Relaxed point defects in LaPtGe (P63/mmc)

Each is one defect in a periodic cell, named by the atoms that it adds and removes. Nearby atoms may have rearranged, and its site needn't be the most stable one. Unless it was free, the lattice is the bulk crystal's, which may come from another functional.

One La vacancy (Ge16La15Pt16), relaxed in r2SCAN:
47
Lattice="-6.4896 -3.7468 -8.533 2.1632 11.2404 0 4.3264 22.4808 -17.0659" pbc="T T T"
Pt -0.008 25.074 -23.502
Ge 0.008 27.569 -23.475
La -2.141 18.747 -21.3
La -0.014 22.505 -21.332
Ge -2.2 13.746 -19.183
Pt -2.145 16.244 -19.239
Ge 0.032 17.494 -19.187
Pt 0.071 20.024 -19.17
Ge 2.23 21.27 -19.221
Pt 2.133 23.743 -19.237
La -0.008 15.001 -17.066
La 0.035 22.478 -17.078
La 4.341 30.006 -17.078
Pt -2.085 13.683 -14.969
Ge -0.015 19.974 -15.018
Ge -2.187 16.213 -14.945
Pt -0.015 17.473 -14.893
Pt 2.149 21.223 -14.868
Ge 2.248 23.69 -14.942
Pt 4.33 25.012 -14.895
Ge 4.338 27.512 -14.949
La -2.15 11.218 -12.799
La 0 14.987 -12.799
La 2.15 18.756 -12.799
Pt -4.33 4.963 -10.704
Ge -2.248 6.284 -10.657
Pt -2.149 8.751 -10.731
Pt 0.015 12.501 -10.706
Ge 2.187 13.762 -10.654
Ge -4.338 2.462 -10.65
Ge 0.015 10 -10.581
Pt 2.085 16.291 -10.63
La -4.341 -0.031 -8.521
La -0.035 7.496 -8.521
La 2.163 11.24 -8.533
La 0.008 14.974 -8.533
Pt -2.133 6.232 -6.362
Ge -2.23 8.704 -6.378
Pt -0.071 9.95 -6.429
Ge -0.032 12.48 -6.412
Pt 2.145 13.731 -6.36
Ge 2.2 16.228 -6.416
La -2.163 3.747 -4.266
La 0.014 7.469 -4.266
La 2.141 11.228 -4.299
Ge -0.008 2.405 -2.124
Pt 0.008 4.9 -2.097

One Pt vacancy (Ge16La16Pt15), relaxed in r2SCAN:
47
Lattice="-6.4896 -3.7468 -8.533 2.1632 11.2404 0 4.3264 22.4808 -17.0659" pbc="T T T"
Pt -0.012 24.949 -23.466
Ge -0.016 27.436 -23.466
La -0.007 22.477 -21.318
Ge -2.167 13.744 -19.193
Pt -2.157 16.24 -19.199
Ge -0.005 17.482 -19.199
Pt 0.003 19.983 -19.201
Ge 2.167 21.226 -19.193
Pt 2.146 23.72 -19.213
La -0.014 14.987 -17.052
La -2.156 18.745 -17.073
La 2.151 18.721 -17.071
La -0.001 22.48 -17.074
La 4.319 22.468 -17.052
Pt -2.149 13.74 -14.933
Ge -2.207 16.242 -14.933
Pt -0.011 17.455 -14.933
Ge 0.009 19.978 -14.933
Pt 2.172 21.243 -14.933
Ge 2.162 23.729 -14.933
Ge 4.326 27.469 -14.933
La -4.319 7.504 -12.792
La -2.164 11.24 -12.791
La -0.014 14.987 -12.813
La 2.151 18.721 -12.794
La 4.319 22.468 -12.813
Ge -4.33 2.504 -10.672
Pt -4.32 5 -10.666
Ge -2.168 6.242 -10.666
Pt -2.161 8.743 -10.664
Ge 0.003 9.985 -10.672
Pt -0.017 12.48 -10.652
Ge 2.15 13.731 -10.749
Pt 2.165 16.238 -10.668
La -0.018 7.49 -8.538
La -2.17 11.237 -8.547
La 0.013 14.988 -8.54
Pt -2.195 6.25 -6.4
Ge -2.17 8.746 -6.4
Pt -0.031 9.996 -6.4
Ge -0.011 12.483 -6.4
Pt 2.149 13.73 -6.4
Ge 2.164 16.247 -6.4
La -2.15 3.748 -4.259
La -0.018 7.49 -4.261
Ge -0.013 2.49 -2.05
Pt 0.001 4.998 -2.131

One Ge vacancy (Ge15La16Pt16), relaxed in r2SCAN:
47
Lattice="-6.4896 -3.7468 -8.533 2.1632 11.2404 0 4.3264 22.4808 -17.0659" pbc="T T T"
Pt -0.019 24.972 -23.469
Ge -0.007 27.473 -23.466
La -0.014 22.472 -21.314
Ge -2.136 13.674 -19.199
Pt -2.183 16.141 -19.199
Ge -0.051 17.424 -19.199
Pt 0.052 19.913 -19.199
Ge 2.121 21.288 -19.199
Pt 2.211 23.758 -19.199
La -2.178 11.232 -17.085
La 2.137 18.721 -17.054
La 4.313 22.493 -17.054
La 2.167 26.21 -17.054
Pt -2.183 13.731 -14.93
Ge -2.17 16.232 -14.933
Pt -0.015 17.476 -14.933
Ge -0.022 19.982 -14.947
Pt 2.147 21.219 -14.93
Ge 2.15 23.722 -14.915
Ge 4.314 27.458 -14.918
Pt 4.309 24.968 -14.835
La -2.167 11.238 -12.791
La -0.018 14.989 -12.763
La 2.139 18.718 -12.811
La 4.32 22.464 -12.763
Ge -4.331 2.547 -10.666
Pt -4.418 5.026 -10.666
Ge -2.241 6.231 -10.666
Pt -2.122 8.727 -10.666
Ge 0.04 9.963 -10.666
Pt -0.058 12.456 -10.666
Pt 2.129 16.316 -10.666
La -2.181 3.749 -8.57
La 4.32 22.464 -8.57
La -0.025 7.477 -8.521
La -2.167 11.238 -8.542
Pt 2.145 13.728 -6.498
Pt -2.179 6.236 -6.4
Ge -2.186 8.741 -6.385
Pt -0.016 9.978 -6.403
Ge -0.013 12.482 -6.417
Ge 2.151 16.217 -6.414
La -2.159 3.729 -4.278
La -0.026 7.48 -4.278
La 2.15 11.253 -4.278
Ge 0.035 2.518 -2.133
Pt 0.007 5.039 -2.133
